Relaxed point defects in SeS4Zn5 (I-4)

Each is one defect in a periodic cell, named by the atoms that it adds and removes. Nearby atoms may have rearranged, and its site needn't be the most stable one. Unless it was free, the lattice is the bulk crystal's, which may come from another functional.

One S vacancy (S19Se5Zn25, charge +2), relaxed in r2SCAN+rVV10:
49
Lattice="0 8.5723 -5.4225 8.5723 0 -5.4225 -4.2862 -4.2862 -8.1338" pbc="T T T"
S 1.704 3.441 -16.239
Zn 2.47 5.207 -14.953
Zn 4.306 0.056 -14.923
Zn 0.896 1.773 -14.839
S 2.595 0.843 -13.558
S -0.861 2.569 -13.571
Se 4.296 4.323 -13.604
Zn 1.711 -0.873 -12.263
Zn -1.77 0.889 -12.261
Zn 5.191 -2.512 -12.176
Zn 3.382 2.549 -12.197
Zn 0.009 4.236 -12.239
Zn 4.981 5.652 -11.793
S 3.422 -1.718 -10.877
S -3.423 1.719 -10.854
S 5.159 1.732 -10.881
S -1.707 5.107 -10.882
Se -0.008 0.013 -10.836
S 1.704 3.438 -10.848
S 6.922 5.127 -10.809
S 3.39 6.903 -10.823
Zn 3.871 0.222 -9.833
Zn -0.487 6.602 -9.749
Zn -2.49 3.379 -9.542
Zn 6.053 3.392 -9.507
Zn 2.518 5.152 -9.511
Zn -0.883 -1.755 -9.437
Zn 0.86 1.787 -9.44
Zn 7.668 6.818 -9.382
S -2.602 -0.865 -8.157
S 7.76 2.618 -8.159
S 0.83 -2.589 -8.119
S 2.578 0.864 -8.119
S -0.864 2.578 -8.126
Se 4.305 4.297 -8.129
S 0.859 5.965 -8.083
Zn 1.735 -0.89 -6.861
Zn -1.785 0.854 -6.879
Zn 1.809 7.71 -6.852
Zn 0.001 4.23 -6.773
Zn 3.392 2.563 -6.738
Zn 7.015 1.295 -6.517
Se -0.015 0.042 -5.417
S 5.099 1.68 -5.424
S 1.7 3.429 -5.42
Se 0.016 8.528 -5.425
Zn 4.313 -0.02 -4.025
Zn 0.948 1.77 -3.998
S 2.616 0.858 -2.713

One S vacancy (S19Se5Zn25, charge +1, atomic moments summing to 0.4 μB), relaxed in r2SCAN+rVV10:
49
Lattice="0 8.5723 -5.4225 8.5723 0 -5.4225 -4.2862 -4.2862 -8.1338" pbc="T T T"
S 1.694 3.437 -16.257
Zn 2.502 5.182 -14.96
Zn 4.288 0.004 -14.923
Zn 0.892 1.774 -14.839
S 2.601 0.851 -13.557
S -0.856 2.593 -13.552
Se 4.305 4.315 -13.573
Zn 1.763 -0.888 -12.265
Zn -1.765 0.891 -12.257
Zn 5.171 -2.515 -12.175
Zn 3.395 2.535 -12.16
Zn 0.003 4.282 -12.208
Zn 5.136 5.95 -12.049
S 5.155 1.711 -10.851
S -1.713 5.142 -10.854
S 3.433 6.891 -10.85
Se 8.555 8.552 -10.865
S 3.448 -1.701 -10.838
Se 0.006 -0.002 -10.848
S -3.43 1.698 -10.846
S 1.698 3.436 -10.845
S 6.9 5.155 -10.843
Zn 4.161 0.084 -9.592
Zn -2.506 3.389 -9.55
Zn 6.049 3.418 -9.537
Zn 2.522 5.168 -9.539
Zn -0.771 6.743 -9.522
Zn -0.886 -1.761 -9.436
Zn 0.882 1.767 -9.439
Zn 7.682 6.819 -9.406
S 7.713 2.582 -8.151
S 0.849 -2.585 -8.129
S -2.595 -0.853 -8.145
S 2.598 0.853 -8.116
S -0.853 2.589 -8.135
Se 4.292 4.299 -8.129
S 0.85 5.98 -8.114
Zn -1.773 0.881 -6.857
Zn 1.747 -0.89 -6.833
Zn 6.83 0.95 -6.795
Zn 0.006 4.266 -6.777
Zn 1.781 7.694 -6.833
Zn 3.397 2.547 -6.722
Se -0.023 0.019 -5.404
S 5.13 1.682 -5.435
S 1.696 3.432 -5.418
Zn 4.294 0 -4.052
Zn 0.911 1.771 -3.999
S 2.598 0.851 -2.709

One S vacancy (S19Se5Zn25, charge -3, atomic moments summing to 0.5 μB), relaxed in r2SCAN+rVV10:
49
Lattice="0 8.5723 -5.4225 8.5723 0 -5.4225 -4.2862 -4.2862 -8.1338" pbc="T T T"
S 1.698 3.427 -16.291
Zn 2.551 5.172 -14.983
Zn 4.291 -0.032 -14.921
Zn 0.911 1.767 -14.867
Se 4.29 -4.251 -13.543
S 2.6 0.842 -13.548
S -0.808 2.598 -13.516
Se 4.276 4.337 -13.5
Zn 5.212 6.76 -13.136
Zn 1.762 -1.002 -12.354
Zn -1.772 0.885 -12.244
Zn 3.442 2.513 -12.111
Zn -0.042 4.345 -12.132
Zn 5.19 -2.57 -12.049
S 3.53 6.871 -10.973
S 3.387 -1.673 -10.873
Se 0.016 -0.015 -10.87
S 6.847 5.16 -10.902
S -3.426 1.703 -10.83
S 1.696 3.448 -10.833
S 5.096 1.622 -10.734
S -1.65 5.208 -10.72
Zn 6.143 3.414 -9.598
Zn 2.629 5.231 -9.61
Zn -2.577 3.461 -9.526
Zn 7.701 6.771 -9.508
Zn -0.895 -1.761 -9.427
Zn 0.794 1.818 -9.432
Zn 4.318 -0.099 -9.117
S 0.848 -2.585 -8.128
S -2.59 -0.865 -8.1
S 2.407 0.924 -8.089
S -0.927 2.592 -8.088
S 7.736 2.559 -8.126
Se 4.341 4.268 -8.143
S 1.005 5.932 -8.1
Zn 6.741 0.403 -7.358
Zn 1.732 -0.867 -6.752
Zn 1.767 7.679 -6.774
Zn -1.782 0.871 -6.735
Zn 3.422 2.493 -6.724
Zn -0.007 4.316 -6.741
S 5.2 1.594 -5.555
S 1.719 3.415 -5.405
Se -0.073 -0.098 -5.3
Zn 4.285 -0.022 -4.154
Zn 0.873 1.732 -4.02
Zn -1.054 -1.567 -3.323
S 2.618 0.832 -2.712

One Se vacancy (S20Se4Zn25, charge +1, atomic moments summing to 0.3 μB), relaxed in r2SCAN+rVV10:
49
Lattice="0 8.5723 -5.4225 8.5723 0 -5.4225 -4.2862 -4.2862 -8.1338" pbc="T T T"
S 1.698 3.45 -16.286
Zn 2.532 5.17 -14.958
Zn 4.268 0.027 -14.926
Zn 0.874 1.772 -14.857
S 2.587 0.871 -13.562
S -0.887 2.606 -13.551
Se 4.286 4.287 -13.548
Zn 1.763 -0.867 -12.27
Zn -1.762 0.863 -12.271
Zn 0.018 4.297 -12.211
Zn 5.226 -2.434 -12.093
Zn 3.397 2.528 -12.131
Zn 5.162 6.051 -12.134
S 3.43 -1.719 -10.874
Se 0.001 0.001 -10.851
S -3.425 1.721 -10.876
S -1.707 5.118 -10.871
S 5.144 1.684 -10.848
S 1.686 3.436 -10.841
S 6.896 5.162 -10.848
S 3.427 6.875 -10.841
Zn 6.054 3.394 -9.553
Zn 4.289 -0.011 -9.496
Zn -2.529 3.405 -9.531
Zn 2.518 5.17 -9.543
Zn -0.869 -1.759 -9.436
Zn 0.893 1.762 -9.432
Zn 7.647 6.753 -9.38
S -2.611 -0.866 -8.168
S 0.859 -2.591 -8.144
S 6.004 -0.867 -8.122
S 2.603 0.844 -8.139
S -0.854 2.591 -8.144
S 7.735 2.577 -8.122
Se 4.293 4.287 -8.137
S 0.832 5.99 -8.122
Zn -1.771 0.89 -6.853
Zn 6.759 0.908 -6.888
Zn 1.824 7.651 -6.897
Zn 1.769 -0.888 -6.84
Zn 0.01 4.269 -6.777
Zn 3.414 2.51 -6.729
Se -0.011 -0.007 -5.44
S 5.175 1.676 -5.415
S 1.703 3.415 -5.431
Zn 4.266 -0.004 -4.073
Zn -0.885 -1.768 -4.034
Zn 0.878 1.751 -4.034
S 2.568 0.862 -2.697

One Se vacancy (S20Se4Zn25, charge -3, atomic moments summing to 0.5 μB), relaxed in r2SCAN+rVV10:
49
Lattice="0 8.5723 -5.4225 8.5723 0 -5.4225 -4.2862 -4.2862 -8.1338" pbc="T T T"
S 1.755 3.41 -16.365
Zn 2.512 5.159 -15.064
Zn 4.325 0.061 -15.047
Zn 0.947 1.819 -14.89
S 2.63 0.849 -13.578
Se 4.285 4.281 -13.594
S -0.773 2.587 -13.548
Zn 1.809 -0.931 -12.286
Zn -1.783 0.935 -12.273
Zn 3.416 2.527 -12.157
Zn -0.002 4.282 -12.173
Zn 5.201 6.036 -12.147
S 3.523 -1.805 -10.988
S -3.518 1.802 -11.005
Se 0.024 -0.003 -10.877
S -1.687 5.183 -10.869
S 5.134 1.667 -10.837
S 1.736 3.461 -10.812
S 6.842 5.052 -10.83
S 3.429 6.875 -10.832
Zn 7.769 7.259 -10.188
Zn -2.516 3.4 -9.654
Zn 4.316 -0.135 -9.558
Zn -0.921 -1.772 -9.468
Zn 0.895 1.758 -9.45
Zn 6.107 3.32 -9.465
Zn 2.469 5.245 -9.447
Zn -0.894 6.758 -9.364
S 0.866 -2.589 -8.16
S -2.58 -0.761 -8.202
S 2.611 0.827 -8.17
S -0.849 2.61 -8.172
S 5.977 -0.84 -8.107
Se 4.292 4.285 -8.115
S 7.7 2.478 -7.998
S 0.873 6.1 -8.007
Zn -3.442 -2.906 -7.33
Zn 1.764 -0.887 -6.832
Zn -1.755 0.898 -6.849
Zn -0.027 4.341 -6.804
Zn 3.369 2.523 -6.714
Zn 7.043 0.529 -6.21
Zn 1.422 8.05 -6.062
Se -0.002 -0.009 -5.407
S 5.047 1.695 -5.39
S 1.649 3.423 -5.411
Zn 4.234 0.02 -3.972
Zn 0.87 1.764 -3.931
S 2.51 0.787 -2.618

One interstitial S atom (S21Se5Zn25, charge -2), relaxed in r2SCAN+rVV10:
51
Lattice="0 8.5723 -5.4225 8.5723 0 -5.4225 -4.2862 -4.2862 -8.1338" pbc="T T T"
S 1.66 3.42 -16.253
Zn 2.455 5.213 -15.038
Zn 4.342 0.013 -14.873
Zn 0.854 1.722 -14.883
Se 4.243 4.409 -13.656
S 2.604 0.885 -13.587
S -0.827 2.6 -13.532
Se -4.264 4.201 -13.46
Zn 5.239 6.398 -12.601
Zn 1.72 -0.837 -12.301
Zn 3.389 2.639 -12.269
Zn -1.801 0.922 -12.245
Zn 0.024 4.306 -12.211
Zn 5.168 -2.558 -12.116
S 3.637 6.954 -11.058
S 5.063 1.797 -10.964
S 3.365 -1.651 -10.903
S 1.749 3.483 -10.882
S -1.635 5.162 -10.852
Se 0 0.083 -10.839
S -3.383 1.728 -10.756
S 6.705 4.82 -10.253
Zn 3.023 5.138 -9.78
Zn 3.967 0.236 -9.654
Zn -2.497 3.488 -9.503
Zn -0.874 -1.695 -9.426
Zn 0.792 1.93 -9.429
Zn -0.53 6.648 -9.381
Zn 7.655 6.658 -9.372
Zn 6.09 2.99 -9.183
S 5.755 -0.308 -8.478
S 1.522 6.006 -8.416
S 0.852 -2.551 -8.136
S -2.565 -0.868 -8.069
S 2.399 0.937 -8.123
S -0.923 2.6 -8.059
Se 4.33 4.107 -8.004
S 7.886 2.445 -7.881
S -1.136 6.17 -7.295
Zn 1.788 7.642 -6.884
Zn 1.767 -0.867 -6.802
Zn -1.776 0.867 -6.762
Zn 6.753 0.759 -6.729
Zn 3.258 2.501 -6.63
Zn -0.328 4.257 -6.489
Se 0.024 0.002 -5.37
S 5.078 1.716 -5.375
S 1.595 3.471 -5.357
Zn 4.277 -0.023 -4.062
Zn 0.922 1.752 -3.947
S 2.655 0.894 -2.668

One interstitial S atom (S21Se5Zn25, charge -1, atomic moments summing to 0.7 μB), loosely relaxed in r2SCAN+rVV10:
51
Lattice="0 8.5723 -5.4225 8.5723 0 -5.4225 -4.2862 -4.2862 -8.1338" pbc="T T T"
S 1.652 3.424 -16.303
Zn 2.411 5.22 -15.065
Zn 4.338 0 -14.918
Zn 0.875 1.761 -14.878
Se 4.167 4.344 -13.693
S 2.599 0.863 -13.61
S -0.814 2.61 -13.528
Se -4.221 4.243 -13.482
Zn 4.888 6.342 -12.553
Zn 1.741 -0.866 -12.328
Zn 3.336 2.606 -12.265
S 7.054 5.994 -12.347
Zn -1.761 0.909 -12.238
Zn -0.013 4.339 -12.182
Zn 5.206 -2.518 -12.124
S 5.083 1.819 -10.991
S 3.385 -1.671 -10.923
Se 0.027 0.021 -10.855
S 1.7 3.456 -10.876
S 3.433 6.947 -10.936
S -1.655 5.205 -10.788
S -3.284 1.751 -10.697
S 7.392 4.76 -10.168
Zn 4.048 0.199 -9.721
Zn 2.733 5.15 -9.675
Zn 0.831 1.829 -9.451
Zn -0.9 -1.721 -9.438
Zn 6.054 3.164 -9.377
Zn -2.447 3.504 -9.441
Zn 7.777 6.805 -9.276
Zn -0.904 6.759 -9.168
S 5.767 -0.469 -8.437
S 1.196 5.978 -8.256
S 2.494 0.9 -8.151
S 0.828 -2.553 -8.14
S -2.562 -0.833 -8.092
S -0.819 2.613 -8.066
Se 4.333 4.225 -8.116
S 7.805 2.465 -7.968
Zn 1.673 -0.828 -6.821
Zn 6.819 0.751 -6.771
Zn -1.727 0.898 -6.786
Zn 0.141 4.328 -6.803
Zn 1.817 7.674 -6.842
Zn 3.428 2.477 -6.723
S 5.16 1.671 -5.425
S 1.806 3.41 -5.404
Se -0.027 -0.019 -5.329
Zn 4.263 0.014 -4.086
Zn 0.898 1.787 -4.006
S 2.616 0.877 -2.698

One interstitial Se atom (S20Se6Zn25, charge -2), loosely relaxed in r2SCAN+rVV10:
51
Lattice="0 8.5723 -5.4225 8.5723 0 -5.4225 -4.2862 -4.2862 -8.1338" pbc="T T T"
S 1.714 3.474 -16.363
Zn 2.522 5.318 -15.14
Zn 4.327 0.116 -14.921
Zn 0.987 1.802 -14.916
Se 5.538 5.187 -14.261
S -0.803 2.59 -13.721
S 2.593 0.805 -13.571
Se 2.921 4.291 -13.049
Zn 0.55 4.247 -12.612
Zn -1.748 0.959 -12.39
Zn 1.798 -0.85 -12.181
Zn 5.216 6.172 -12.128
Zn 3.293 2.298 -11.907
S -1.172 5.01 -11.304
S 3.584 -1.605 -10.924
Se -0.032 0.116 -10.929
S -3.369 1.756 -10.892
S 5.187 1.674 -10.799
S 6.9 5.166 -10.817
S 3.406 6.819 -10.802
S 1.654 3.158 -10.469
Zn -2.04 3.346 -9.853
Zn -1.062 -1.61 -9.612
Zn 6.077 3.416 -9.551
Zn 2.503 5.05 -9.526
Zn 7.728 6.862 -9.469
Zn 4.396 -0.019 -9.368
Zn -1.073 6.545 -9.352
Zn 0.91 1.531 -9.144
S 0.758 -2.244 -8.491
S 7.798 2.714 -8.15
Se -4.223 -4.218 -8.12
S -2.64 -0.824 -8.148
Se 4.348 4.278 -8.119
S 0.854 5.959 -8.127
S 2.692 0.751 -7.963
S -0.839 2.479 -8.033
S 6.099 -0.51 -7.921
Zn 1.754 7.701 -6.887
Zn 1.693 -0.997 -6.798
Zn -1.756 0.8 -6.771
Zn -0.032 4.283 -6.802
Zn -3.132 -2.603 -6.666
Zn 6.879 1.176 -6.695
Zn 3.436 2.541 -6.698
S 1.687 3.425 -5.445
Se -0.062 -0.133 -5.332
S 5.125 1.766 -5.31
Zn 4.246 -0.023 -4.103
Zn 0.837 1.725 -4.084
S 2.546 0.873 -2.774

One interstitial Se atom (S20Se6Zn25, charge -1, atomic moments summing to 0.7 μB), loosely relaxed in r2SCAN+rVV10:
51
Lattice="0 8.5723 -5.4225 8.5723 0 -5.4225 -4.2862 -4.2862 -8.1338" pbc="T T T"
S 1.708 3.457 -16.345
Zn 2.436 5.297 -15.135
Zn 4.323 0.092 -14.922
Zn 0.946 1.795 -14.906
Se 5.369 5.075 -14.224
S 2.577 0.801 -13.589
S -0.781 2.625 -13.638
Se 3.111 4.313 -13.041
Zn 0.476 4.278 -12.456
Zn -1.721 0.935 -12.357
Zn 1.785 -0.883 -12.239
Zn 5.275 6.189 -12.088
Zn 3.316 2.261 -11.956
S -1.295 5.086 -11.166
S 3.523 -1.625 -10.912
Se -0.013 0.043 -10.903
S -3.367 1.728 -10.893
S 5.189 1.676 -10.809
S 6.929 5.159 -10.819
S 3.437 6.863 -10.816
S 1.64 3.237 -10.589
Zn -2.092 3.296 -9.801
Zn 6.07 3.423 -9.554
Zn 2.513 5.107 -9.552
Zn -1.048 -1.659 -9.542
Zn 7.736 6.858 -9.455
Zn 4.376 -0.021 -9.414
Zn -1.022 6.651 -9.377
Zn 0.895 1.575 -9.248
S 0.747 -2.34 -8.361
S 7.794 2.706 -8.165
Se -4.221 -4.238 -8.126
S -2.643 -0.822 -8.129
Se 4.322 4.287 -8.14
S 0.857 5.972 -8.136
S 6.11 -0.582 -8.006
S 2.678 0.794 -8.047
S -0.809 2.49 -8.048
Zn 1.782 7.691 -6.863
Zn 1.746 -0.932 -6.811
Zn -1.743 0.815 -6.78
Zn 6.909 1.114 -6.758
Zn 0.004 4.282 -6.802
Zn -3.222 -2.576 -6.669
Zn 3.433 2.54 -6.72
Se -0.012 -0.08 -5.362
S 5.146 1.728 -5.383
S 1.712 3.436 -5.446
Zn 4.26 0.006 -4.092
Zn 0.872 1.752 -4.07
S 2.562 0.865 -2.752

Zn in place of one S atom (S19Se5Zn26, charge +4), relaxed in r2SCAN+rVV10:
50
Lattice="0 8.5723 -5.4225 8.5723 0 -5.4225 -4.2862 -4.2862 -8.1338" pbc="T T T"
S 1.696 3.447 -16.24
Zn 5.077 5.829 -15.1
Zn 4.304 0.053 -14.952
Zn 2.303 5.198 -14.943
Zn 0.878 1.789 -14.847
S 2.614 0.875 -13.574
S -0.864 2.576 -13.55
Se 4.271 4.293 -13.521
Zn 1.521 -0.765 -12.426
Zn 0.163 4.171 -12.329
Zn -1.749 0.882 -12.239
Zn 3.305 2.396 -12.026
Zn 4.985 5.676 -11.675
S -3.421 1.72 -10.864
S 5.184 1.754 -10.854
S 3.463 -1.675 -10.837
Se 0.02 0.044 -10.797
S 1.706 3.473 -10.794
S -1.697 5.136 -10.844
S 6.942 5.143 -10.783
S 3.381 6.93 -10.795
Zn 3.882 0.31 -9.759
Zn -0.371 6.644 -9.726
Zn -0.892 -1.744 -9.463
Zn -2.414 3.207 -9.506
Zn 6.071 3.428 -9.474
Zn 2.553 5.191 -9.463
Zn 0.882 1.803 -9.389
Zn 7.67 6.833 -9.364
S -2.575 -0.788 -8.188
S 7.766 2.627 -8.155
S 0.791 -2.537 -8.073
S 2.578 0.887 -8.067
S -0.816 2.59 -8.061
Se 4.315 4.304 -8.11
S 0.888 5.957 -8.044
Zn -3.354 -2.511 -6.997
Zn 1.825 7.718 -6.851
Zn 1.744 -0.858 -6.817
Zn -1.761 0.867 -6.841
Zn 3.391 2.594 -6.712
Zn 0.033 4.256 -6.719
Zn 7.011 1.301 -6.54
Se -0.004 0.079 -5.394
S 5.107 1.671 -5.424
S 1.72 3.442 -5.386
Se -0.005 8.503 -5.45
Zn 4.298 0.006 -4.008
Zn 0.965 1.795 -3.969
S 2.621 0.868 -2.693

Zn in place of one S atom (S19Se5Zn26, charge -2), relaxed in r2SCAN+rVV10:
50
Lattice="0 8.5723 -5.4225 8.5723 0 -5.4225 -4.2862 -4.2862 -8.1338" pbc="T T T"
S 1.7 3.449 -16.278
Zn 4.228 -0.153 -14.961
Zn 2.579 5.249 -15.044
Zn 0.899 1.72 -14.944
S 2.607 0.894 -13.615
S -0.862 2.486 -13.641
Se 4.376 4.58 -13.567
Zn 0.041 4.2 -12.352
Zn 1.756 -0.83 -12.292
Zn -1.808 0.858 -12.254
Zn 3.443 2.709 -12.348
Zn 5.17 -2.544 -12.137
Zn 5.609 6.491 -11.874
S 5.108 1.832 -11.032
S -1.656 4.944 -11.034
S 3.41 -1.609 -10.933
S 1.713 3.42 -10.932
Se -0.029 0.011 -10.849
S -3.439 1.633 -10.781
S 3.431 6.863 -10.838
S 6.973 5.036 -10.69
Zn 2.603 5.115 -9.603
Zn 4.32 0.258 -9.5
Zn 0.798 1.835 -9.476
Zn 6.124 3.245 -9.496
Zn -2.587 3.433 -9.538
Zn -0.903 -1.775 -9.438
Zn -0.862 6.452 -9.422
Zn 7.749 6.807 -9.399
Zn 5.937 -1.03 -8.56
S 0.874 -2.596 -8.191
S 2.467 0.928 -8.192
Se 4.326 4.197 -8.16
S -2.598 -0.871 -8.142
S -0.911 2.609 -8.134
S 0.989 5.842 -8.132
S 7.619 2.337 -8.011
Zn 1.799 -0.864 -6.866
Zn -1.746 0.851 -6.816
Zn -0.009 4.265 -6.758
Zn 1.684 7.633 -6.819
Zn 6.271 0.371 -6.664
Zn 3.301 2.511 -6.723
Se 0.001 -0.127 -5.437
Se 8.525 -0.005 -5.421
S 1.627 3.364 -5.351
S 4.982 1.76 -5.327
Zn 4.208 -0.013 -4.029
Zn 0.771 1.651 -3.972
S 2.534 0.819 -2.661

Zn in place of one S atom (S19Se5Zn26, charge -4), relaxed in r2SCAN+rVV10:
50
Lattice="0 8.5723 -5.4225 8.5723 0 -5.4225 -4.2862 -4.2862 -8.1338" pbc="T T T"
S 1.679 3.417 -16.327
Zn 2.572 5.203 -15.088
Zn 4.304 -0.052 -14.977
Zn 0.918 1.717 -14.952
Se 4.264 -4.232 -13.565
S 2.566 0.782 -13.625
S -0.799 2.532 -13.617
Se 4.229 4.297 -13.583
Zn 1.701 -1.015 -12.381
Zn -1.771 0.895 -12.263
Zn 3.368 2.497 -12.263
Zn 0.009 4.261 -12.282
Zn 5.195 -2.575 -12.079
Zn 5.514 6.648 -11.76
S 3.362 -1.652 -10.965
Se -0.011 -0.004 -10.866
S 5.117 1.774 -10.943
S 1.686 3.402 -10.891
S -1.56 5.129 -10.905
S -3.383 1.721 -10.82
S 3.305 6.832 -10.753
S 6.933 5.052 -10.682
Zn -2.545 3.528 -9.573
Zn 0.778 1.816 -9.456
Zn 6.157 3.259 -9.467
Zn 2.506 5.095 -9.521
Zn 7.779 6.849 -9.461
Zn -0.9 -1.748 -9.418
Zn 4.561 0.295 -9.167
Zn 5.394 -1.841 -8.688
S 0.888 -2.597 -8.2
S 2.462 0.942 -8.191
Se 4.31 4.197 -8.157
S -2.58 -0.843 -8.108
S -0.917 2.648 -8.124
S 0.949 5.922 -8.059
S 7.749 2.47 -8.028
Zn 6.414 0.069 -7.499
Zn 1.824 -0.87 -6.897
Zn -1.75 0.896 -6.801
Zn 1.72 7.686 -6.753
Zn 3.355 2.475 -6.696
Zn -0.038 4.319 -6.735
Se 0.064 -0.004 -5.481
S 5.066 1.617 -5.485
S 1.677 3.432 -5.395
Zn 4.212 0.013 -4.097
Zn 0.842 1.753 -3.989
Zn -0.89 -1.474 -3.648
S 2.574 0.847 -2.664

Zn in place of one S atom (S19Se5Zn26, charge -3, atomic moments summing to 0.5 μB), loosely relaxed in r2SCAN+rVV10:
50
Lattice="0 8.5723 -5.4225 8.5723 0 -5.4225 -4.2862 -4.2862 -8.1338" pbc="T T T"
S 1.706 3.443 -16.297
Zn 2.605 5.238 -15.069
Zn 4.27 -0.11 -14.978
Zn 0.916 1.715 -14.955
S 2.602 0.849 -13.625
S -0.838 2.489 -13.648
Se 4.343 4.505 -13.562
Zn 0.059 4.199 -12.357
Zn 1.779 -0.91 -12.321
Zn -1.791 0.87 -12.257
Zn 3.443 2.63 -12.33
Zn 5.169 -2.584 -12.151
Zn 5.55 6.609 -11.66
S 5.119 1.777 -10.974
S -1.594 5.003 -11.036
S 3.441 -1.606 -10.925
Se -0.007 -0.002 -10.87
S 1.712 3.402 -10.922
S -3.398 1.684 -10.789
S 6.957 5.032 -10.656
S 3.336 6.856 -10.748
Zn -2.559 3.499 -9.552
Zn 0.789 1.823 -9.476
Zn 6.134 3.237 -9.479
Zn 2.544 5.084 -9.547
Zn -0.842 6.662 -9.457
Zn -0.891 -1.76 -9.431
Zn 7.79 6.835 -9.425
Zn 4.471 0.275 -9.278
Zn 5.725 -1.509 -8.508
S 0.895 -2.596 -8.202
S 2.458 0.945 -8.181
Se 4.316 4.188 -8.153
S -2.584 -0.866 -8.136
S -0.916 2.619 -8.134
S 0.942 5.884 -8.112
S 7.672 2.385 -8.012
Zn 6.094 0.385 -7.121
Zn 1.824 -0.871 -6.888
Zn -1.754 0.863 -6.82
Zn -0.05 4.296 -6.76
Zn 1.68 7.659 -6.789
Zn 3.305 2.509 -6.691
Se 0.037 -0.064 -5.467
Se 8.491 0.019 -5.467
S 5.016 1.704 -5.389
S 1.622 3.402 -5.37
Zn 4.212 0.011 -4.037
Zn 0.799 1.699 -3.97
S 2.547 0.838 -2.653

Zn in place of one Se atom (S20Se4Zn26, charge +4), relaxed in r2SCAN+rVV10:
50
Lattice="0 8.5723 -5.4225 8.5723 0 -5.4225 -4.2862 -4.2862 -8.1338" pbc="T T T"
S 1.696 3.436 -16.303
Zn 4.337 -0.003 -14.926
Zn 0.797 1.583 -14.712
Zn 2.588 5.119 -14.71
S 2.676 0.928 -13.612
S -0.861 2.608 -13.528
Se 4.393 4.256 -13.516
Zn 1.749 -0.629 -12.286
Zn -1.754 0.852 -12.288
Zn 0.067 4.295 -12.195
Zn 3.437 2.55 -12.107
Zn 5.182 6.057 -12.127
Zn 2.359 -3.334 -12.039
S 3.462 -1.741 -10.898
Se -0.005 -0.001 -10.854
S 5.178 1.65 -10.882
S 1.715 3.403 -10.86
S 6.914 5.135 -10.899
S 3.406 6.815 -10.899
S -3.363 1.695 -10.85
S -1.643 5.09 -10.841
Zn 6.094 3.366 -9.632
Zn 2.502 5.131 -9.576
Zn -0.823 -1.781 -9.458
Zn 0.902 1.759 -9.461
Zn -2.471 3.381 -9.527
Zn 4.365 0.108 -9.416
Zn 7.559 6.359 -9.154
S -2.544 -0.861 -8.201
S 6.024 -0.915 -8.163
S 2.603 0.811 -8.166
S -0.805 2.582 -8.158
S 7.784 2.618 -8.178
Se 4.339 4.279 -8.196
S 0.855 -2.598 -8.138
S 0.856 5.946 -8.132
Zn 6.517 1.054 -7.238
Zn 2.113 7.488 -7.118
Zn 1.755 -0.895 -6.851
Zn -1.712 0.904 -6.89
Zn 3.223 2.605 -6.904
Zn 0.045 4.23 -6.789
Zn -3.076 -2.164 -6.481
Se 0.004 -0.019 -5.463
S 5.204 1.7 -5.458
S 1.718 3.408 -5.421
Zn 4.061 -0.065 -4.164
Zn -0.805 -1.772 -4.053
Zn 0.888 1.715 -4.081
S 2.572 0.869 -2.711

Zn in place of one Se atom (S20Se4Zn26, charge -4), relaxed in r2SCAN+rVV10:
50
Lattice="0 8.5723 -5.4225 8.5723 0 -5.4225 -4.2862 -4.2862 -8.1338" pbc="T T T"
Zn 3.757 3.006 -17.488
S 1.656 3.419 -16.231
Zn 2.452 5.169 -14.965
Zn 4.374 -0.159 -14.858
Zn 0.945 1.724 -14.869
S 2.632 0.773 -13.572
Se 4.288 4.307 -13.567
S -0.709 2.498 -13.486
Zn 1.723 -0.945 -12.272
Zn -1.794 0.914 -12.199
Zn 3.433 2.477 -12.221
Zn 5.256 6.131 -12.201
Zn 4.93 -3.073 -12.114
Zn -0.035 4.258 -12.148
S 5.133 1.68 -10.887
S 1.744 3.37 -10.891
S 3.458 6.882 -10.897
S 3.334 -1.7 -10.821
Se -0.025 -0.046 -10.797
S 6.915 5.329 -10.85
S -3.386 1.622 -10.693
S -1.627 5.138 -10.738
Zn 6.083 3.518 -9.74
Zn 4.193 -0.001 -9.557
Zn 2.55 5.146 -9.621
Zn -2.464 3.38 -9.51
Zn -0.983 -1.834 -9.381
Zn 0.854 1.765 -9.444
S 5.896 -0.795 -8.257
S 7.655 2.692 -8.262
Se 4.305 4.28 -8.188
S 0.983 5.951 -8.194
S 0.824 -2.602 -8.073
S 2.546 0.893 -8.112
S -0.805 2.621 -8.075
S -2.625 -1.028 -7.99
Zn -1.786 0.818 -6.909
Zn 1.744 -0.868 -6.813
Zn 6.811 0.977 -6.813
Zn -0.033 4.426 -6.771
Zn 3.276 2.626 -6.725
Zn 1.795 7.689 -6.642
S 5.002 1.775 -5.509
Se -0.002 0.014 -5.393
S 1.615 3.489 -5.38
Zn 4.352 0.033 -4.119
Zn -0.844 -1.753 -3.912
Zn 0.891 1.763 -3.93
S 2.67 0.829 -2.774
Zn -0.068 -0.02 -0.35
